Relaxed surfaces of BaY2O4 (Pnma)

Miller indices refer to the conventional cell with roughly a = 10.4 Å, b = 3.5 Å, c = 12.1 Å. A slab's termination, or an adsorbate's site, needn't be the most stable one. Unless it was free, the lattice is the bulk crystal's, which may come from another functional.

A (213) slab (20 Ba, 80 O and 40 Y atoms), relaxed in r2SCAN:
140
Lattice="12.4963 0 0 5.732 14.8877 0 0 0 28.9772" pbc="T T F"
O 11.651 11.915 8.246
Y 9.784 11.418 9.048
O 14.19 13.434 9.019
O 3.676 8.048 9.197
Ba 5.157 10.317 9.16
Ba 2.303 3.204 9.445
O 12.068 6.37 9.408
Y 13.988 7.318 9.436
Y 13.478 11.423 9.352
O 6.909 8.439 9.536
O 7.505 11.441 9.503
Ba 11.899 14.436 9.484
Y 5.472 6.78 9.743
O 4.164 4.828 9.807
Ba 9.482 6.918 9.842
O 10.88 0.823 9.895
O 7.128 5.287 9.869
O 13.345 9.228 10.001
O 4.465 1.769 10.054
Y 5.976 3.392 10.186
O 9.682 13.185 10.187
O 9.9 9.659 10.313
O 12.242 3.396 10.383
Y 15.82 13.78 10.382
Y 10.014 2.679 10.47
O 7.778 2.148 10.68
O 15.369 11.481 10.748
Y 7.567 13.148 10.935
Y 7.779 9.705 11.145
O 12.366 11.761 11.193
Y 12.133 5.324 11.4
O 14.287 6.367 11.377
O 5.411 13.349 11.514
O 9.957 4.704 11.611
Y 11.772 9.5 11.627
Ba 12.729 1.318 11.72
Ba 15.593 9.049 11.718
O 5.597 9.86 11.841
O 5.118 6.796 11.881
O 2.39 3.164 12.03
Y 3.616 5.15 12.054
O 14.611 14.125 12.146
Y 4.032 1.584 12.29
O 5.343 3.602 12.253
O 11.336 7.427 12.265
O 7.803 11.638 12.413
O 8.274 14.784 12.402
O 10.207 1.93 12.538
Ba 7.543 5.319 12.519
O 8.008 8.042 12.63
Y 14.071 12.028 12.7
Ba 10.444 12.738 12.653
Y 7.928 1.207 12.751
O 5.824 0.416 13.044
Y 5.542 11.698 13.116
O 13.448 9.803 13.169
Y 5.894 8.176 13.509
O 10.509 10.091 13.486
O 12.371 4.611 13.65
Y 10.236 3.752 13.8
Y 9.883 7.876 13.922
Ba 13.605 7.207 13.997
O 15.936 11.767 13.988
O 8.04 3.048 14.053
Ba 16.498 14.653 14.084
O 3.184 5.105 14.247
Y 1.688 3.405 14.303
O 3.695 8.178 14.256
O 12.929 1.457 14.449
O 12.628 12.463 14.376
O 3.389 1.883 14.528
O 9.422 5.764 14.601
O 5.858 10.05 14.721
O 6.37 13.123 14.73
Y 7.866 14.823 14.675
O 8.277 0.292 14.924
Ba 5.551 3.575 14.894
O 6.113 6.461 14.989
Ba 8.445 11.02 14.98
Y 12.167 10.352 15.056
Y 11.814 14.476 15.177
O 9.679 13.616 15.327
O 11.541 8.136 15.492
Y 16.156 10.052 15.468
O 8.602 8.425 15.808
O 10.493 2.924 15.933
Y 4.012 6.529 15.861
Y 8.39 2.133 16.227
Ba 11.606 5.49 16.325
Y 7.978 6.199 16.277
O 14.042 10.186 16.347
O 6.111 1.41 16.439
Ba 14.507 12.908 16.458
O 13.775 3.444 16.575
O 14.247 6.59 16.564
Y 12.286 1.756 16.687
O 10.714 10.801 16.712
O 16.706 14.626 16.725
O 7.439 4.102 16.831
O 1.432 0.176 16.947
Y 5.937 13.078 16.923
O 3.956 8.367 17.137
O 4.435 11.432 17.097
Ba 3.589 2.022 17.257
Ba 6.456 9.179 17.259
Y 10.278 8.728 17.35
O 12.093 13.523 17.366
O 4.142 4.878 17.463
O 7.762 11.861 17.601
Y 9.917 12.903 17.578
O 9.684 6.467 17.784
Y 14.27 8.523 17.832
Y 1.986 5.079 18.042
O 6.681 6.747 18.23
O 8.54 1.192 18.298
Y 6.303 0.661 18.508
Y 6.229 4.447 18.595
O 9.807 14.832 18.595
O 12.149 8.569 18.664
O 12.367 5.043 18.79
Y 16.074 14.835 18.791
O 11.852 1.571 18.923
O 8.705 9 18.976
O 5.438 2.517 19.083
Ba 12.567 11.31 19.135
O 14.921 12.941 19.108
Y 16.578 11.448 19.235
O 5.39 13.4 19.17
O 15.141 9.789 19.441
Ba 1.518 0.136 19.532
Ba 10.15 3.792 19.493
O 14.544 6.787 19.475
Y 8.062 10.91 19.541
Y 8.572 6.804 19.625
O 9.982 11.858 19.569
Ba 4.397 7.911 19.818
O 5.877 10.179 19.78
Y 12.265 6.81 19.929
O 7.86 4.793 19.958
O 10.399 6.313 20.732

A (212) slab (16 Ba, 64 O and 32 Y atoms), relaxed in r2SCAN with the first 48 atoms held:
112
Lattice="12.4963 0 0 3.8213 13.4241 0 0 0 27.512" pbc="T T F"
Ba 5.485 3.185 11.528
O 8.586 8.125 11.562
O 14.024 9.902 11.81
Y 3.981 6.239 11.874
Y 5.931 12.964 11.909
O 10.709 10.586 11.995
O 12.118 13.362 12.052
O 4.461 11.31 12.338
Y 7.96 6.02 12.398
Y 9.91 12.697 12.41
Ba 11.733 5.395 12.578
O 14.269 6.383 12.615
O 10.453 2.774 12.688
O 3.959 8.276 12.825
O 7.776 11.885 12.752
Ba 6.496 9.264 12.862
Y 8.319 1.962 13.03
Y 10.269 8.639 13.042
O 1.271 3.349 13.101
O 6.111 1.297 13.387
O 7.519 4.073 13.445
Y 12.297 1.694 13.531
O 4.205 4.756 13.629
Y 14.247 8.42 13.566
O 9.643 6.534 13.878
Ba 12.744 11.474 13.911
O 14.834 13.201 13.972
O 1.484 0.223 14.068
Ba 3.574 1.95 14.129
O 6.675 6.89 14.162
O 12.113 8.668 14.411
Y 2.071 5.004 14.474
Y 4.021 11.73 14.51
O 8.798 9.352 14.596
O 10.207 12.127 14.653
O 15.047 10.075 14.939
Y 6.049 4.786 14.998
Y 7.999 11.462 15.01
Ba 9.822 4.16 15.178
O 12.359 5.148 15.216
O 8.542 1.539 15.288
O 2.048 7.041 15.425
O 5.865 10.65 15.352
Ba 4.585 8.029 15.463
Y 6.408 0.727 15.631
Y 8.358 7.404 15.643
O 11.857 2.114 15.702
O 4.2 0.062 15.988
O 5.158 5.641 8.003
Y 3.779 4.103 8.456
Ba 0.391 0.733 8.728
O 2.34 2.32 8.734
Ba 7.406 4.541 8.737
O 7.823 7.055 8.688
O 5.266 2.743 8.921
O 10.298 9.386 9.159
Y 5.76 7.36 9.289
Y 4.034 0.885 9.482
O 10.29 1.245 9.474
O 12.797 11.872 9.64
O 6.354 12.76 9.659
Y 9.649 7.416 9.831
Y 8.079 0.395 9.896
Ba 8.172 10.577 9.934
Ba 13.638 6.569 9.998
O 3.495 7.586 10.079
O 5.767 9.359 10.245
O 9.695 13.253 10.169
O 12.356 4.092 10.289
O 3.14 4.624 10.438
Y 11.974 10.019 10.408
Y 10.284 3.151 10.546
O 8.05 2.517 10.745
O 9.395 5.266 10.657
Y 1.655 3.003 10.971
O 6.062 5.961 11.017
O 11.607 7.722 11.119
Y 3.712 9.533 11.102
O 0.437 1.035 11.286
Ba 14.633 12.674 11.312
O 3.395 1.5 11.443
O 5.518 2.817 15.924
Y 10.368 0.381 16.003
Y 12.335 7.332 16.195
O 2.25 3.63 16.273
O 7.733 5.249 16.417
O 13.08 11.966 16.42
O 15.849 12.432 16.553
O 4.752 5.693 16.767
Y 12.637 3.906 16.932
O 10.227 7.151 16.88
Ba 1.542 0.6 17.027
Y 14.7 10.501 17.025
Ba 10.893 10.755 17.084
O 6.846 8.038 17.201
O 8.332 10.931 17.17
Y 4.232 3.432 17.55
O 13.239 8.893 17.498
Y 6.162 10.222 17.546
O 10.499 3.854 17.715
O 3.959 9.303 17.693
O 10.378 13.397 17.706
O 12.668 5.828 18.037
Y 8.234 13.056 18.128
Y 6.619 6.022 18.154
Ba 2.534 7.097 18.159
O 3.518 1.606 18.384
Ba 7.92 2.959 18.415
O 6.204 12.139 18.442
Y 10.357 5.804 18.526
O 5.836 4.078 18.841
O 8.427 5.491 19.283

A (014) slab (20 Ba, 80 O and 40 Y atoms), relaxed in r2SCAN:
140
Lattice="10.4118 0 0 0 18.3866 0 0 0 28.5473" pbc="T T F"
O 10.326 14.637 8.036
Ba 2.256 8.531 8.673
O 0.17 1.82 8.939
O 3.042 3.847 8.924
Y 0.955 3.854 8.908
O 1.197 6.215 8.9
Y 0.589 12.823 8.939
Ba 8.072 2.322 9.298
O 6.128 3.814 9.318
O 10.243 8.887 9.437
O 2.049 11.221 9.411
O 9.287 4.507 9.701
Ba 2.963 16.341 9.694
Y 9.661 6.763 9.787
Y 9.786 15.687 9.769
Y 4.395 2.61 9.918
O 4.717 9.533 9.923
O 3.925 13.934 9.975
Y 4.18 11.642 10.062
Ba 7.548 9.892 10.158
O 9.59 11.826 10.19
O 7.534 7.174 10.329
O 3.077 0.704 10.565
O 0.68 14.21 10.593
O 5.259 16.643 10.554
O 6.246 12.249 10.74
Y 6.276 5.397 10.753
Y 5.916 14.544 10.808
Y 0.868 1.147 10.89
Ba 2.681 5.714 11.018
Y 0.626 10.192 11.037
O 0.238 17.311 10.951
O 1.238 3.433 11.135
O 8.178 15.003 11.06
O 6 1.316 11.258
O 4.518 3.879 11.641
O 2.152 8.578 11.644
O 9.216 1.814 11.824
O 10.304 6.287 11.798
Ba 7.805 17.943 11.755
Y 9.661 4.124 11.934
Y 9.501 13.205 11.97
Y 4.365 8.939 12.054
Y 4.449 18.189 12.055
O 4.968 6.799 12.153
O 3.884 11.301 12.183
Ba 2.53 13.717 12.303
O 7.452 4.547 12.383
O 9.669 9.224 12.517
O 0.629 11.742 12.709
O 2.975 16.474 12.79
Ba 7.809 7.468 12.942
O 5.406 14.167 12.855
Y 6.03 2.817 12.974
O 6.335 9.693 12.962
Y 5.977 11.936 12.991
Y 0.772 16.91 13.237
O 1.182 0.757 13.277
Y 0.837 7.629 13.307
Ba 2.603 3.111 13.389
O 0.058 14.744 13.426
O 8.149 12.37 13.531
O 5.971 17.139 13.555
O 4.536 1.246 13.774
O 10.293 3.666 14.019
O 2.233 5.97 13.985
Ba 7.811 15.293 14.074
O 9.165 17.624 14.091
Y 9.643 1.532 14.16
Y 9.623 10.664 14.199
Y 4.417 15.617 14.348
Y 4.438 6.363 14.387
O 5.087 4.228 14.529
O 3.959 8.657 14.456
Ba 2.605 10.988 14.473
O 7.438 1.925 14.562
O 9.741 6.649 14.774
O 0.765 9.142 14.993
O 2.944 13.911 15.017
O 5.264 11.538 15.122
Y 6.043 0.266 15.24
Ba 7.809 4.784 15.158
O 6.388 7.138 15.271
Y 5.978 9.371 15.31
Ba 2.603 0.427 15.605
Y 0.824 5.078 15.574
Y 0.771 14.345 15.557
O 1.13 16.588 15.585
O 0.201 12.114 15.693
O 8.181 9.807 15.757
O 5.835 14.54 15.839
O 4.463 17.057 16.03
O 2.246 3.348 16.164
Ba 7.736 12.564 16.245
O 10.174 1.096 16.394
O 9.09 14.98 16.364
Y 9.655 8.093 16.492
Y 9.571 17.342 16.493
Y 4.455 3.771 16.613
Y 4.295 13.077 16.577
O 5.098 1.608 16.749
O 4.01 6.081 16.723
Ba 2.599 8.338 16.793
O 9.724 4.016 16.906
O 7.358 17.703 16.903
O 0.794 6.578 17.289
O 6.444 4.462 17.412
Ba 7.887 2.181 17.529
O 2.972 11.279 17.488
Y 5.832 16.09 17.51
O 5.444 8.97 17.597
Y 6.074 6.748 17.658
Y 0.71 11.737 17.74
Y 1.07 2.497 17.794
O 1.04 14.032 17.808
O 8.283 7.191 17.982
O 0.054 9.638 17.994
O 5.886 12.071 17.955
O 2.328 0.721 18.218
O 4.384 14.455 18.358
Ba 2.342 16.389 18.389
Y 9.386 14.639 18.485
Y 9.601 5.285 18.629
O 9.131 12.347 18.572
O 9.923 16.748 18.624
Y 4.456 1.132 18.76
O 4.081 3.388 18.846
Y 4.58 10.595 18.779
Ba 8.169 9.941 18.853
O 7.255 15.06 19.137
O 5.037 17.394 19.11
O 0.922 4.081 19.229
Ba 2.866 5.573 19.249
O 6.403 1.68 19.647
Y 6.161 4.041 19.639
O 8.248 4.047 19.623
O 5.376 6.074 19.609
Y 5.795 13.458 19.608
Ba 7.462 17.751 19.874
O 5.12 11.644 20.511

A (311) slab (20 Ba, 80 O and 40 Y atoms), relaxed in r2SCAN:
140
Lattice="12.6093 0 0 -2.8403 14.4146 0 0 0 28.2281" pbc="T T F"
O 1.259 11.02 8.03
Y 7.888 2.9 8.522
Y -0.357 12.227 8.663
Ba 11.49 0.996 8.884
Ba 4.633 0.921 8.971
O 11.517 3.571 9.021
O 3.051 8.649 8.967
Y 3.217 10.779 9.04
O -2.231 13.482 9.036
Ba 0.493 8.695 9.211
O 8.774 1.167 9.284
Y 10.545 5.752 9.314
O 5.865 6.59 9.32
O 9.615 7.692 9.326
O 5.432 11.226 9.336
O 3.303 13.278 9.288
Ba 6.861 8.718 9.388
O 8.659 4.503 9.495
O 2.148 2.009 9.615
O 6.16 2.973 9.566
Y 1.068 4.09 9.643
O 2.973 5.011 9.571
O 0.054 6.169 9.643
Y 5.466 13.38 9.749
O -1.36 10.791 9.752
Y 3.802 6.931 10.134
O 0.469 13.381 10.279
Y 9.371 11.903 10.361
O 7.593 13.227 10.582
Y 6.833 5.269 10.716
Y 1.583 0.314 10.878
O 2.359 10.849 11.096
Ba 3.914 3.356 11.273
O 12.193 1.37 11.402
Ba 10.266 3.205 11.424
Y 2.469 13.063 11.426
O 10.539 5.886 11.493
Y 9.649 8.127 11.462
O 4.903 8.715 11.549
O 5.172 0.928 11.613
O 8.597 10.166 11.572
O 2.143 7.36 11.75
O 7.686 6.976 11.798
O 4.66 13.541 11.778
O 1.031 4.264 11.862
Y 0.125 6.414 11.922
O 4.96 5.689 11.955
O -0.799 8.48 12.005
O -2.381 12.978 12.003
Y 7.288 1.455 12.106
Ba 5.936 11.002 12.061
Ba -0.233 11.064 12.102
O 7.443 3.658 12.38
Y 2.93 9.226 12.648
Y 8.246 14.155 12.591
O 2.295 1.193 12.781
O 9.38 1.145 13.019
Y 5.9 7.466 13.104
Y 0.586 2.558 13.261
O 1.379 13.06 13.437
Ba 2.906 5.629 13.702
Y 4.286 0.881 13.793
Ba 9.206 5.588 13.757
O 11.241 3.701 13.89
O 9.597 8.247 13.863
Y 8.735 10.39 13.903
O 3.927 11.006 13.917
O 7.696 12.445 13.974
O 6.477 1.373 14.12
O 4.239 3.223 14.108
O 1.176 9.697 14.059
O 6.699 9.314 14.169
O 12.084 0.895 14.338
O 0.179 6.566 14.254
O 3.949 8.005 14.311
Y -0.86 8.621 14.326
Y 6.429 3.715 14.435
O -1.721 10.764 14.365
Ba -1.33 13.423 14.471
Ba 4.969 13.382 14.526
O 6.496 5.951 14.791
Y 10.13 2.038 14.967
Y 1.975 11.545 15.124
O 1.336 3.451 15.209
O 8.421 3.403 15.447
Y -0.371 4.856 15.637
Y 4.945 9.784 15.58
O 3.272 0.938 15.848
Y 3.428 3.141 16.122
Ba 8.109 7.946 16.126
O 10.257 6.032 16.225
Ba 1.939 8.009 16.167
O 8.675 10.531 16.223
Y 7.75 12.597 16.306
O 2.915 13.322 16.273
O 9.684 0.332 16.366
O 3.216 5.47 16.45
O 0.189 12.034 16.43
O 5.733 11.651 16.478
O 5.544 3.668 16.615
O -0.722 8.844 16.656
O 2.972 10.296 16.679
O 9.946 13.124 16.735
Ba 0.45 1.391 16.804
O 11.132 3.226 16.826
Y 5.406 5.948 16.802
Y -1.773 10.884 16.766
Ba 6.801 1.24 16.955
O 5.516 8.162 17.132
Y 9.133 4.282 17.35
Y 1.042 13.742 17.512
O 0.283 5.783 17.646
O 7.406 5.63 17.949
Y 11.113 7.108 17.867
Y 4.074 12.08 18.095
Y 2.409 5.631 18.479
O 9.236 8.22 18.476
Y 9.648 0.506 18.585
O 8.567 2.587 18.613
O 7.822 12.842 18.585
O 2.057 0.093 18.734
O 4.556 1.623 18.663
O 4.902 13.999 18.657
Ba 1.015 10.293 18.84
O 1.942 3.429 18.944
O 4.572 5.733 18.94
O 2.443 7.785 18.892
O -1.74 11.318 18.902
O 2.011 12.421 18.908
Y 9.939 13.258 18.915
Ba 7.382 10.315 19.017
O 11.808 1.025 19.207
O 10.106 5.529 19.193
Y 4.658 8.231 19.188
Ba 11.835 3.6 19.344
Ba 6.083 3.675 19.257
O 4.824 10.362 19.262
Y 8.232 6.784 19.565
Y 2.828 1.696 19.707
O 6.616 7.991 20.198
